Relaxed structures from a DFT study of (1,3-cyclohexadiene)(methylcyclopentadienyl)iridium adsorbed on Ir(111), with a quarter layer of O in fcc hollows (2×2)

They can include metastable forms and reference structures, such as a clean host or a free molecule. Learned potentials proposed many of the starting structures, and made any amorphous part.

A slab (C12H15Ir65O4), relaxed in r2SCAN+rVV10 with the first 32 atoms held:
96
Lattice="10.8437 0 0 -5.4218 9.3909 0 0 0 32" pbc="T T F"
Ir 0 1.565 5
Ir 2.711 1.565 5
Ir 5.422 1.565 5
Ir 8.133 1.565 5
Ir -1.355 3.913 5
Ir 1.355 3.913 5
Ir 4.066 3.913 5
Ir 6.777 3.913 5
Ir -2.711 6.261 5
Ir 0 6.261 5
Ir 2.711 6.261 5
Ir 5.422 6.261 5
Ir -4.066 8.608 5
Ir -1.355 8.608 5
Ir 1.355 8.608 5
Ir 4.066 8.608 5
Ir 1.355 0.783 7.213
Ir 4.066 0.783 7.213
Ir 6.777 0.783 7.213
Ir 9.488 0.783 7.213
Ir 0 3.13 7.213
Ir 2.711 3.13 7.213
Ir 5.422 3.13 7.213
Ir 8.133 3.13 7.213
Ir -1.355 5.478 7.213
Ir 1.355 5.478 7.213
Ir 4.066 5.478 7.213
Ir 6.777 5.478 7.213
Ir -2.711 7.826 7.213
Ir 0 7.826 7.213
Ir 2.711 7.826 7.213
Ir 5.422 7.826 7.213
Ir 1.355 2.348 9.403
Ir 4.07 2.349 9.382
Ir 6.786 2.348 9.402
Ir -1.353 2.357 9.399
Ir -2.7 4.689 9.393
Ir -0.007 4.688 9.405
Ir 2.715 4.69 9.379
Ir 5.424 4.691 9.382
Ir -4.06 7.044 9.382
Ir -1.351 7.037 9.401
Ir 1.358 7.045 9.382
Ir 4.071 7.041 9.404
Ir -5.415 9.389 9.378
Ir -2.71 9.388 9.384
Ir 0.008 9.386 9.378
Ir 2.711 9.387 9.381
Ir 0.055 1.581 11.611
Ir 2.663 1.593 11.636
Ir 5.466 1.589 11.621
Ir 8.074 1.587 11.622
Ir 6.765 3.847 11.622
Ir 1.373 3.855 11.623
Ir 4.07 3.912 11.561
Ir -2.666 6.305 11.609
Ir -0.044 6.306 11.619
Ir 2.765 6.29 11.636
Ir 5.365 6.293 11.636
Ir 4.067 8.546 11.634
Ir -4.066 8.607 11.559
Ir -1.353 8.556 11.632
Ir 1.359 8.609 11.563
Ir -1.344 3.917 11.688
O 4.067 0.784 12.864
O 9.482 0.778 12.858
O 1.356 5.482 12.856
O 6.774 5.477 12.853
H 8.49 3.413 13.796
C -1.257 3.989 13.796
H 5.415 3.103 14.313
H -2.069 6.048 14.311
H 6.526 1.096 14.36
H -0.063 2.155 14.395
C -1.451 5.213 14.608
C -0.384 3.153 14.651
C 5.623 2.807 15.346
C 6.346 1.455 15.379
Ir 8.559 3.5 15.695
H 4.65 2.753 15.85
C -0.026 3.873 15.806
H 6.145 4.9 15.823
C -0.67 5.155 15.781
H 5.739 0.685 15.869
H 8.339 0.728 15.991
C 6.469 3.878 16
C 7.675 1.583 16.089
H 0.39 6.843 16.496
H 0.629 3.517 16.588
C -0.491 6.253 16.768
H -1.35 6.923 16.77
C 7.131 3.621 17.248
C 7.794 2.349 17.297
H -0.338 5.868 17.776
H 7.247 4.352 18.039
H 8.437 2.077 18.125

A slab (C12H15Ir65O4), relaxed in r2SCAN+rVV10 with the first 32 atoms held:
96
Lattice="10.8437 0 0 -5.4218 9.3909 0 0 0 32" pbc="T T F"
Ir 0 1.565 5
Ir 2.711 1.565 5
Ir 5.422 1.565 5
Ir 8.133 1.565 5
Ir -1.355 3.913 5
Ir 1.355 3.913 5
Ir 4.066 3.913 5
Ir 6.777 3.913 5
Ir -2.711 6.261 5
Ir 0 6.261 5
Ir 2.711 6.261 5
Ir 5.422 6.261 5
Ir -4.066 8.608 5
Ir -1.355 8.608 5
Ir 1.355 8.608 5
Ir 4.066 8.608 5
Ir 1.355 0.783 7.213
Ir 4.066 0.783 7.213
Ir 6.777 0.783 7.213
Ir 9.488 0.783 7.213
Ir 0 3.13 7.213
Ir 2.711 3.13 7.213
Ir 5.422 3.13 7.213
Ir 8.133 3.13 7.213
Ir -1.355 5.478 7.213
Ir 1.355 5.478 7.213
Ir 4.066 5.478 7.213
Ir 6.777 5.478 7.213
Ir -2.711 7.826 7.213
Ir 0 7.826 7.213
Ir 2.711 7.826 7.213
Ir 5.422 7.826 7.213
Ir -1.35 2.349 9.38
Ir 1.36 2.341 9.399
Ir 4.07 2.349 9.379
Ir 6.782 2.346 9.397
Ir -2.703 4.695 9.379
Ir 0.001 4.692 9.381
Ir 2.719 4.691 9.377
Ir 5.422 4.692 9.38
Ir -1.355 7.044 9.399
Ir 1.359 7.044 9.383
Ir 4.074 7.042 9.399
Ir -4.063 7.055 9.406
Ir -5.412 9.386 9.393
Ir -2.716 9.385 9.399
Ir 0.005 9.385 9.378
Ir 2.714 9.385 9.383
Ir 0.053 1.617 11.624
Ir 2.658 1.61 11.621
Ir 5.483 1.6 11.63
Ir 8.069 1.604 11.631
Ir 6.778 3.849 11.633
Ir -1.351 3.91 11.558
Ir 1.358 3.863 11.628
Ir 4.067 3.908 11.563
Ir -2.647 6.275 11.621
Ir -0.047 6.288 11.635
Ir 2.76 6.285 11.633
Ir 5.359 6.279 11.618
Ir -1.338 8.547 11.613
Ir 4.05 8.539 11.618
Ir 1.358 8.608 11.558
Ir -4.065 8.59 11.691
O 4.075 0.793 12.839
O 9.48 0.798 12.832
O 6.78 5.471 12.844
O 1.358 5.479 12.861
H 1.337 0.056 13.373
C -4.09 8.394 13.924
H 3.462 2.985 14.339
H -1.899 8.432 14.316
H 4.636 8.56 14.331
H 0.741 2.947 14.532
C -2.877 8.165 14.695
C 5.561 8.158 14.728
H 5.239 6.04 14.772
C 3.551 2.869 15.423
C 0.98 2.465 15.472
C 5.433 6.855 15.48
H 4.41 2.227 15.622
Ir 1.373 0.236 15.661
H 3.756 3.857 15.845
C 2.298 2.309 16.003
H 7.162 5.639 16.021
C -3.129 7.701 16.024
H 4.561 6.918 16.135
H -1.025 1.801 16.202
C 6.709 6.602 16.288
C 0.043 1.846 16.352
H -2.264 7.708 16.683
C 2.167 1.56 17.214
H 6.492 6.564 17.358
C 0.769 1.291 17.455
H 2.983 1.27 17.858
H 0.351 0.796 18.316

A slab (C12H15Ir65O4), relaxed in r2SCAN+rVV10 with the first 32 atoms held:
96
Lattice="10.8437 0 0 -5.4218 9.3909 0 0 0 32" pbc="T T F"
Ir 0 1.565 5
Ir 2.711 1.565 5
Ir 5.422 1.565 5
Ir 8.133 1.565 5
Ir -1.355 3.913 5
Ir 1.355 3.913 5
Ir 4.066 3.913 5
Ir 6.777 3.913 5
Ir -2.711 6.261 5
Ir 0 6.261 5
Ir 2.711 6.261 5
Ir 5.422 6.261 5
Ir -4.066 8.608 5
Ir -1.355 8.608 5
Ir 1.355 8.608 5
Ir 4.066 8.608 5
Ir 1.355 0.783 7.213
Ir 4.066 0.783 7.213
Ir 6.777 0.783 7.213
Ir 9.488 0.783 7.213
Ir 0 3.13 7.213
Ir 2.711 3.13 7.213
Ir 5.422 3.13 7.213
Ir 8.133 3.13 7.213
Ir -1.355 5.478 7.213
Ir 1.355 5.478 7.213
Ir 4.066 5.478 7.213
Ir 6.777 5.478 7.213
Ir -2.711 7.826 7.213
Ir 0 7.826 7.213
Ir 2.711 7.826 7.213
Ir 5.422 7.826 7.213
Ir -1.353 2.35 9.381
Ir 1.359 2.346 9.396
Ir 4.071 2.35 9.39
Ir 6.781 2.347 9.399
Ir -2.703 4.691 9.377
Ir 0 4.691 9.381
Ir 2.719 4.691 9.387
Ir 5.42 4.691 9.394
Ir -4.062 7.046 9.382
Ir -1.352 7.04 9.4
Ir 1.36 7.044 9.382
Ir 4.071 7.04 9.4
Ir -5.415 9.386 9.38
Ir -2.711 9.387 9.382
Ir 0.009 9.385 9.376
Ir 2.712 9.386 9.383
Ir 0.051 1.597 11.627
Ir 2.644 1.599 11.621
Ir 5.492 1.591 11.622
Ir 8.082 1.597 11.634
Ir 1.345 3.844 11.629
Ir 6.786 3.848 11.629
Ir -1.354 3.912 11.56
Ir 4.065 3.907 11.593
Ir -2.655 6.291 11.636
Ir -0.059 6.293 11.636
Ir 2.769 6.301 11.63
Ir 5.366 6.299 11.632
Ir -1.351 8.537 11.629
Ir 4.068 8.546 11.634
Ir -4.065 8.607 11.563
Ir 1.358 8.606 11.56
O 4.072 0.783 12.824
O 9.491 0.782 12.849
O 1.359 5.477 12.839
O 6.774 5.476 12.845
H 3.918 3.597 13.49
H 1.921 0.114 13.879
H 5.594 2.324 14.341
H 4.447 4.983 14.488
C 4.158 3.931 14.566
C 1.74 0.216 14.941
H 2.002 4.222 14.888
H -1.187 8.355 14.882
H -0.051 1.561 15.027
C 5.259 3.033 15.107
C 2.872 3.751 15.334
H 6.144 3.625 15.377
C 0.695 0.985 15.553
H -2.129 7.037 15.58
C -1.766 8.055 15.757
C -2.914 8.981 15.974
Ir 2.65 1.796 16.164
C 4.736 2.261 16.299
H 5.385 1.461 16.645
H -1.103 8.033 16.623
C 2.956 3.792 16.78
C 0.795 0.805 16.965
C -3.513 9.342 17.224
C 3.988 2.96 17.314
H 2.248 4.315 17.41
H 0.156 1.256 17.708
H -3.162 9.031 18.197
H 4.096 2.797 18.379

The free adsorbate (C12H15Ir), relaxed in r2SCAN+rVV10:
28
C12H15Ir
Ir 0.224 -0.111 -0.048
C 1.011 1.566 -1.221
C 1.82 1.517 -0.041
C 1.991 2.61 0.959
C 2.468 0.247 -0.03
C 2.064 -0.482 -1.19
C 1.177 0.344 -1.957
H 0.398 2.403 -1.52
H 1.108 3.247 0.997
H 2.165 2.208 1.957
H 2.846 3.242 0.7
H 3.134 -0.11 0.74
H 2.388 -1.475 -1.456
H 0.745 0.105 -2.915
C -2.02 -2.172 -0.37
C -2.73 -0.815 -0.436
C -1.857 0.25 0.197
C -1.231 0.004 1.474
C -0.569 -1.263 1.534
C -0.672 -2.012 0.306
H -2.623 -2.91 0.174
H -1.868 -2.577 -1.373
H -2.933 -0.535 -1.473
H -3.702 -0.851 0.072
H -2.192 1.271 0.031
H -1.161 0.731 2.275
H 0.037 -1.554 2.384
H -0.017 -2.877 0.228

A slab (C12H15Ir65O4), relaxed in rev-vdW-DF2 with the first 32 atoms held:
96
Lattice="10.9141 0 0 -5.4571 9.4519 0 0 0 32.208" pbc="T T F"
Ir 0 1.575 5.032
Ir 2.729 1.575 5.032
Ir 5.457 1.575 5.032
Ir 8.186 1.575 5.032
Ir -1.364 3.938 5.032
Ir 1.364 3.938 5.032
Ir 4.092 3.938 5.032
Ir 6.821 3.938 5.032
Ir -2.729 6.302 5.032
Ir 0 6.302 5.032
Ir 2.729 6.302 5.032
Ir 5.457 6.302 5.032
Ir -4.092 8.664 5.032
Ir -1.364 8.664 5.032
Ir 1.364 8.664 5.032
Ir 4.092 8.664 5.032
Ir 1.364 0.788 7.26
Ir 4.092 0.788 7.26
Ir 6.821 0.788 7.26
Ir 9.55 0.788 7.26
Ir 0 3.15 7.26
Ir 2.729 3.15 7.26
Ir 5.457 3.15 7.26
Ir 8.186 3.15 7.26
Ir -1.364 5.514 7.26
Ir 1.364 5.514 7.26
Ir 4.092 5.514 7.26
Ir 6.821 5.514 7.26
Ir -2.729 7.877 7.26
Ir 0 7.877 7.26
Ir 2.729 7.877 7.26
Ir 5.457 7.877 7.26
Ir 0.005 -0.001 9.439
Ir 4.096 2.364 9.444
Ir 2.731 4.722 9.44
Ir 5.459 4.722 9.443
Ir -4.088 7.089 9.443
Ir 1.366 7.09 9.443
Ir -2.727 9.45 9.445
Ir 0.006 9.449 9.44
Ir 2.729 9.449 9.442
Ir -1.363 2.372 9.46
Ir 1.364 2.364 9.47
Ir 6.829 2.363 9.469
Ir -2.718 4.719 9.454
Ir -0.009 4.718 9.468
Ir -1.36 7.084 9.468
Ir 4.097 7.087 9.471
Ir 4.097 3.938 11.635
Ir -4.092 8.664 11.633
Ir 1.368 8.666 11.638
Ir 0.052 1.587 11.682
Ir 2.685 1.601 11.709
Ir 5.499 1.598 11.698
Ir 8.13 1.594 11.695
Ir 1.385 3.886 11.694
Ir 6.807 3.878 11.696
Ir -2.689 6.345 11.68
Ir -0.039 6.345 11.693
Ir 2.778 6.33 11.709
Ir 5.405 6.332 11.708
Ir -1.363 8.616 11.705
Ir 4.094 8.608 11.707
Ir -1.348 3.944 11.75
O 1.367 5.519 12.949
O 6.817 5.512 12.945
O 4.095 0.787 12.957
O 9.546 0.785 12.951
H 8.618 3.397 13.811
C -1.275 3.998 13.902
H -2.174 6.031 14.417
H 0.033 2.221 14.48
H 5.61 2.965 14.54
H 6.777 0.975 14.598
C -0.327 3.215 14.732
C -1.497 5.229 14.701
C 6.607 1.351 15.62
C 5.827 2.677 15.582
C 0.069 3.99 15.846
C -0.636 5.244 15.825
Ir 8.731 3.504 15.876
H 6.035 0.562 16.145
H 4.847 2.583 16.084
H 6.246 4.799 16.072
H 8.653 0.71 16.19
C 6.626 3.786 16.24
C 7.948 1.539 16.305
H 0.386 7.022 16.394
H 0.794 3.689 16.599
C -0.441 6.391 16.761
H -1.34 7.02 16.811
C 8.061 2.317 17.509
C 7.331 3.559 17.474
H -0.185 6.052 17.774
H 8.738 2.075 18.33
H 7.426 4.301 18.27

A slab (C12H15Ir65O4), relaxed in vdW-DF2 with the first 32 atoms held:
96
Lattice="11.2731 0 0 -5.6365 9.7628 0 0 0 33.2672" pbc="T T F"
Ir 0 1.627 5.198
Ir 2.818 1.627 5.198
Ir 5.637 1.627 5.198
Ir 8.455 1.627 5.198
Ir -1.409 4.068 5.198
Ir 1.409 4.068 5.198
Ir 4.227 4.068 5.198
Ir 7.045 4.068 5.198
Ir -2.818 6.509 5.198
Ir 0 6.509 5.198
Ir 2.818 6.509 5.198
Ir 5.637 6.509 5.198
Ir -4.227 8.949 5.198
Ir -1.409 8.949 5.198
Ir 1.409 8.949 5.198
Ir 4.227 8.949 5.198
Ir 1.409 0.814 7.499
Ir 4.227 0.814 7.499
Ir 7.045 0.814 7.499
Ir 9.864 0.814 7.499
Ir 0 3.254 7.499
Ir 2.818 3.254 7.499
Ir 5.637 3.254 7.499
Ir 8.455 3.254 7.499
Ir -1.409 5.695 7.499
Ir 1.409 5.695 7.499
Ir 4.227 5.695 7.499
Ir 7.045 5.695 7.499
Ir -2.818 8.136 7.499
Ir 0 8.136 7.499
Ir 2.818 8.136 7.499
Ir 5.637 8.136 7.499
Ir 4.23 2.441 9.746
Ir -2.811 4.876 9.746
Ir 2.826 4.877 9.74
Ir 5.636 4.879 9.745
Ir -4.225 7.323 9.744
Ir 1.412 7.323 9.744
Ir -5.629 9.759 9.739
Ir -2.817 9.761 9.745
Ir 0.008 9.759 9.741
Ir 2.818 9.76 9.744
Ir -1.409 2.443 9.755
Ir 1.409 2.441 9.767
Ir 7.047 2.441 9.769
Ir -0.002 4.878 9.758
Ir -1.409 7.322 9.766
Ir 4.229 7.322 9.772
Ir -1.408 4.067 12.04
Ir 4.228 4.068 12.006
Ir -4.225 8.948 12.005
Ir 1.413 8.946 12.007
Ir 0.095 1.671 12.098
Ir 2.724 1.68 12.116
Ir 5.721 1.676 12.113
Ir 8.349 1.679 12.107
Ir 1.413 3.953 12.104
Ir 7.034 3.959 12.103
Ir -2.732 6.57 12.099
Ir -0.104 6.574 12.101
Ir 2.921 6.567 12.111
Ir 5.543 6.567 12.117
Ir 4.231 8.846 12.115
Ir -1.41 8.85 12.114
O 1.41 5.697 13.231
O 4.224 0.814 13.269
O 9.86 0.82 13.259
O 7.051 5.692 13.259
H 8.706 3.709 14.72
C -1.609 4.072 15.056
H -0.39 2.195 15.294
H -1.958 6.279 15.339
C -0.474 3.259 15.447
C -1.309 5.427 15.473
H 1.357 7.08 15.48
C 0.54 4.129 15.958
C 0.037 5.474 15.973
H 1.527 3.828 16.273
C 0.803 6.712 16.35
H 0.132 7.506 16.682
H 1.524 6.508 17.144
Ir -1.372 4.136 17.341
H 7.345 1.86 17.947
H 6.49 4.018 17.96
H 9.752 1.493 18.45
H -3.288 5.933 18.49
C 9.29 2.455 18.645
C 8.313 4.912 18.664
C 7.766 2.433 18.777
C 7.19 3.88 18.786
C -1.199 3.409 19.386
C -1.732 4.748 19.398
H 7.49 1.901 19.697
H 6.626 4.065 19.71
H -0.226 3.186 19.804
H -1.177 5.572 19.829
